Relaxed structures: I4/mcm CuAl2(110) on F-43m SiC(110)

4 cells of CuAl2(110) on 6 of SiC(110), with [1-10] along [001]; the film is strained by +2.7% and −3.7% in the plane and +0.4% along its normal. The learned potential PET-MAD placed the film on the substrate, for up to three pairs of terminations. DFT then relaxed up to 6 Å on each side of the interface, with the rest of the substrate held and the rest of the film rigid, and the same atoms of each slab alone.

The strained slab of I4/mcm CuAl2(110) alone (48 Al and 24 Cu atoms), relaxed in r2SCAN+rVV10:
72
Lattice="0 8.7007 0 -9.2285 0 0 0 0 25.6" pbc="T T F"
Al -6.544 1.473 7.279
Al -1.932 1.47 7.278
Al -8.855 3.047 7.279
Al -4.24 3.048 7.279
Al -8.854 5.822 7.278
Al -4.239 5.825 7.277
Al -6.548 7.398 7.28
Al -1.933 7.396 7.276
Al -8.853 0.083 8.445
Al -6.546 4.434 8.45
Al -1.932 4.434 8.445
Al -4.238 0.08 8.457
Cu -7.698 2.265 9.427
Cu -5.391 2.26 9.43
Cu -3.084 2.263 9.427
Cu -0.777 2.26 9.428
Cu -7.7 6.612 9.427
Cu -5.392 6.609 9.428
Cu -3.085 6.613 9.427
Cu -0.778 6.611 9.427
Al -6.55 0.089 10.109
Al -1.929 0.087 10.11
Al -8.855 4.438 10.108
Al -4.238 4.437 10.109
Al -8.849 1.435 11.518
Al -4.234 1.434 11.52
Al -6.542 3.096 11.521
Al -1.928 3.095 11.52
Al -6.543 5.785 11.518
Al -1.929 5.785 11.518
Al -8.851 7.446 11.52
Al -4.237 7.445 11.519
Al -6.541 0.085 12.839
Al -1.927 0.085 12.839
Al -8.848 4.436 12.839
Al -4.234 4.436 12.839
Cu -7.695 2.26 13.62
Cu -5.388 2.26 13.62
Cu -3.081 2.26 13.62
Cu -0.774 2.26 13.62
Cu -7.695 6.61 13.62
Cu -5.388 6.611 13.62
Cu -3.081 6.61 13.62
Cu -0.774 6.611 13.62
Al -8.848 0.085 14.374
Al -4.234 0.085 14.374
Al -6.541 4.435 14.374
Al -1.927 4.435 14.374
Al -6.541 1.448 15.717
Al -1.927 1.448 15.717
Al -8.848 3.081 15.716
Al -4.234 3.081 15.716
Al -8.848 5.798 15.717
Al -4.234 5.798 15.717
Al -6.541 7.431 15.716
Al -1.926 7.431 15.716
Al -8.849 0.086 17.082
Al -4.235 0.086 17.082
Al -6.542 4.436 17.082
Al -1.928 4.436 17.082
Cu -7.694 2.262 17.821
Cu -5.386 2.26 17.821
Cu -3.079 2.262 17.821
Cu -0.772 2.26 17.821
Cu -7.693 6.61 17.821
Cu -5.386 6.612 17.821
Cu -3.079 6.61 17.821
Cu -0.772 6.612 17.821
Al -6.542 0.088 18.324
Al -1.927 0.088 18.324
Al -8.849 4.439 18.324
Al -4.234 4.439 18.324

The interface (48 Al, 72 C, 24 Cu and 72 Si atoms), relaxed in r2SCAN+rVV10:
216
Lattice="0 8.7007 0 -9.2285 0 0 0 0 43.2" pbc="T T F"
C -6.155 1.129 6.706
C -3.079 1.129 6.706
C -0.002 1.129 6.706
C -6.155 5.479 6.706
C -3.079 5.479 6.706
C -0.002 5.479 6.706
Si -7.694 1.952 6.944
Si -4.618 1.952 6.944
Si -1.542 1.952 6.944
Si -7.694 6.303 6.944
Si -4.618 6.303 6.944
Si -1.542 6.303 6.944
Si -6.154 0.003 8.175
Si -3.077 0.003 8.175
Si -0.001 0.003 8.175
C -7.692 3.291 8.213
C -4.616 3.291 8.213
C -1.54 3.291 8.213
Si -6.154 4.353 8.175
Si -3.077 4.353 8.175
Si -0.001 4.353 8.175
C -7.692 7.641 8.213
C -4.616 7.641 8.213
C -1.54 7.641 8.213
C -6.154 1.085 9.757
C -3.078 1.085 9.757
C -0.002 1.085 9.757
Si -7.692 2.173 9.784
Si -4.616 2.173 9.784
Si -1.539 2.173 9.784
C -6.154 5.435 9.757
C -3.078 5.435 9.757
C -0.002 5.435 9.757
Si -7.692 6.523 9.784
Si -4.616 6.523 9.784
Si -1.539 6.523 9.784
Si -6.153 0.003 11.298
Si -3.077 0.003 11.298
Si -0.001 0.003 11.298
C -7.692 3.267 11.302
C -4.616 3.267 11.302
C -1.54 3.267 11.302
Si -6.153 4.353 11.298
Si -3.077 4.353 11.298
Si -0.001 4.353 11.298
C -7.692 7.617 11.302
C -4.616 7.617 11.302
C -1.54 7.617 11.302
C -6.152 1.088 12.837
C -3.076 1.088 12.837
C 0 1.088 12.837
Si -7.69 2.175 12.837
Si -4.614 2.175 12.837
Si -1.538 2.175 12.837
C -6.152 5.438 12.837
C -3.076 5.438 12.837
C 0 5.438 12.837
Si -7.69 6.526 12.837
Si -4.614 6.526 12.837
Si -1.538 6.526 12.837
Si -6.152 0 14.375
Si -3.076 0 14.375
Si 0 0 14.375
C -7.69 3.263 14.375
C -4.614 3.263 14.375
C -1.538 3.263 14.375
Si -6.152 4.35 14.375
Si -3.076 4.35 14.375
Si 0 4.35 14.375
C -7.69 7.613 14.375
C -4.614 7.613 14.375
C -1.538 7.613 14.375
C -6.152 1.088 15.913
C -3.076 1.088 15.913
C 0 1.088 15.913
Si -7.69 2.175 15.913
Si -4.614 2.175 15.913
Si -1.538 2.175 15.913
C -6.152 5.438 15.913
C -3.076 5.438 15.913
C 0 5.438 15.913
Si -7.69 6.526 15.913
Si -4.614 6.526 15.913
Si -1.538 6.526 15.913
Si -6.152 0 17.451
Si -3.076 0 17.451
Si 0 0 17.451
C -7.69 3.263 17.451
C -4.614 3.263 17.451
C -1.538 3.263 17.451
Si -6.152 4.35 17.451
Si -3.076 4.35 17.451
Si 0 4.35 17.451
C -7.69 7.613 17.451
C -4.614 7.613 17.451
C -1.538 7.613 17.451
C -6.152 1.085 18.997
C -3.073 1.085 19
C -0.003 1.093 18.987
Si -7.687 2.174 18.985
Si -4.612 2.173 18.991
Si -1.542 2.179 18.984
C -6.149 5.443 18.987
C -3.08 5.436 19
C 0 5.435 18.997
Si -7.693 6.524 18.985
Si -4.611 6.529 18.984
Si -1.54 6.523 18.991
Si -0.007 0.002 20.519
C -4.615 3.249 20.532
C -7.675 3.268 20.513
C -1.544 3.268 20.51
Si -9.224 4.335 20.533
Si -3.081 4.344 20.547
Si -6.145 4.353 20.519
C -7.706 7.618 20.513
C -4.608 7.619 20.51
C -1.537 7.6 20.531
Si -6.156 8.686 20.533
Si -3.071 8.695 20.547
C -9.221 1.167 22.027
Si -7.663 2.187 22.048
Si -1.558 2.189 22.043
C -6.159 5.517 22.027
Si -7.718 6.537 22.049
Si -4.594 6.539 22.043
C -6.166 1.05 22.101
C -3.064 1.079 22.112
Si -4.631 2.145 22.081
C -9.215 5.4 22.101
C -3.088 5.429 22.112
Si -1.522 6.495 22.081
Si -9.219 0.089 23.514
C -1.578 3.26 23.537
Si -6.161 4.439 23.514
C -4.574 7.61 23.537
C -7.619 3.267 23.572
C -4.739 3.257 23.552
Si -9.227 4.228 23.633
Si -3.16 4.274 23.65
C -7.761 7.618 23.573
C -1.413 7.607 23.552
Si -6.153 8.578 23.633
Si -2.992 8.625 23.65
Al -6.216 2.377 24.839
Al -9.165 6.728 24.838
Al -1.873 2.51 25.327
Al -4.278 6.861 25.327
Cu -7.704 0.317 25.711
Cu -7.676 4.668 25.713
Cu -0.737 0.406 25.931
Cu -5.414 4.756 25.931
Cu -3.094 0.456 25.977
Cu -3.057 4.806 25.977
Cu -5.445 0.395 26.052
Cu -0.707 4.745 26.052
Al -4.225 2.598 26.737
Al -1.926 6.948 26.737
Al -8.772 2.512 26.75
Al -6.607 6.863 26.751
Al -6.539 3.918 28.02
Al -8.841 8.268 28.02
Al -6.569 1.192 28.097
Al -1.906 1.164 28.086
Al -1.928 3.907 28.064
Al -8.811 5.543 28.097
Al -4.246 5.514 28.086
Al -4.223 8.257 28.064
Al -8.851 2.496 29.423
Al -4.229 2.528 29.431
Al -6.529 6.847 29.423
Al -1.922 6.878 29.431
Cu -7.693 0.336 30.193
Cu -5.383 0.333 30.204
Cu -3.08 0.349 30.207
Cu -0.774 0.339 30.211
Cu -7.688 4.686 30.193
Cu -5.379 4.69 30.211
Cu -3.073 4.699 30.207
Cu -0.77 4.684 30.204
Al -6.536 2.514 30.988
Al -1.922 2.514 30.988
Al -8.843 6.865 30.988
Al -4.229 6.865 30.988
Al -8.846 1.176 32.307
Al -4.231 1.176 32.307
Al -8.845 3.863 32.308
Al -4.231 3.863 32.308
Al -6.539 5.526 32.307
Al -1.924 5.526 32.307
Al -6.538 8.213 32.308
Al -1.924 8.213 32.308
Al -6.541 2.517 33.719
Al -1.926 2.517 33.719
Al -8.848 6.868 33.719
Al -4.234 6.868 33.719
Cu -7.693 0.342 34.398
Cu -5.386 0.341 34.4
Cu -3.078 0.342 34.398
Cu -0.772 0.341 34.4
Cu -7.693 4.691 34.4
Cu -5.386 4.693 34.398
Cu -3.079 4.691 34.4
Cu -0.771 4.693 34.398
Al -8.847 2.516 35.377
Al -4.233 2.516 35.377
Al -6.54 6.866 35.377
Al -1.926 6.866 35.377
Al -6.542 1.129 36.549
Al -1.928 1.129 36.549
Al -8.849 5.479 36.549
Al -4.235 5.479 36.549
Al -6.54 3.903 36.55
Al -1.926 3.903 36.55
Al -8.847 8.254 36.55
Al -4.233 8.254 36.55

The strained slab of I4/mcm CuAl2(110) alone (48 Al and 24 Cu atoms), relaxed in r2SCAN+rVV10:
72
Lattice="0 8.7007 0 -9.2285 0 0 0 0 25.6" pbc="T T F"
Al -6.537 2.504 7.209
Al -1.922 2.505 7.209
Al -8.844 6.855 7.209
Al -4.229 6.855 7.209
Cu -7.689 0.329 7.768
Cu -5.383 0.329 7.768
Cu -3.075 0.329 7.768
Cu -0.768 0.329 7.768
Cu -7.69 4.679 7.768
Cu -5.383 4.679 7.768
Cu -3.076 4.68 7.768
Cu -0.768 4.679 7.768
Al -8.844 2.504 8.501
Al -4.23 2.504 8.501
Al -6.537 6.854 8.501
Al -1.922 6.855 8.501
Al -6.536 1.145 9.868
Al -1.922 1.146 9.868
Al -6.537 3.865 9.868
Al -1.922 3.865 9.868
Al -8.844 5.496 9.868
Al -4.23 5.496 9.868
Al -8.843 8.216 9.868
Al -4.229 8.216 9.868
Al -8.844 2.504 11.18
Al -4.23 2.505 11.179
Al -6.537 6.854 11.179
Al -1.923 6.855 11.18
Cu -7.691 0.33 11.978
Cu -5.383 0.328 11.978
Cu -3.077 0.331 11.978
Cu -0.769 0.328 11.978
Cu -7.691 4.679 11.978
Cu -5.384 4.679 11.978
Cu -3.077 4.679 11.978
Cu -0.77 4.679 11.978
Al -6.537 2.503 12.761
Al -1.923 2.503 12.761
Al -8.844 6.854 12.761
Al -4.23 6.854 12.761
Al -8.846 1.165 14.08
Al -4.232 1.165 14.08
Al -8.846 3.852 14.081
Al -4.231 3.852 14.081
Al -6.539 5.515 14.08
Al -1.925 5.515 14.08
Al -6.538 8.202 14.081
Al -1.924 8.202 14.081
Al -6.541 2.506 15.492
Al -1.927 2.506 15.492
Al -8.848 6.856 15.492
Al -4.234 6.856 15.492
Cu -7.693 0.331 16.172
Cu -5.387 0.33 16.172
Cu -3.079 0.331 16.172
Cu -0.772 0.33 16.172
Cu -7.694 4.68 16.172
Cu -5.386 4.681 16.172
Cu -3.079 4.68 16.172
Cu -0.772 4.681 16.172
Al -8.848 2.504 17.149
Al -4.234 2.504 17.149
Al -6.541 6.855 17.149
Al -1.927 6.855 17.149
Al -6.543 1.118 18.322
Al -1.929 1.118 18.322
Al -6.541 3.892 18.323
Al -1.927 3.892 18.323
Al -8.85 5.468 18.322
Al -4.236 5.468 18.322
Al -8.848 8.242 18.323
Al -4.234 8.242 18.323
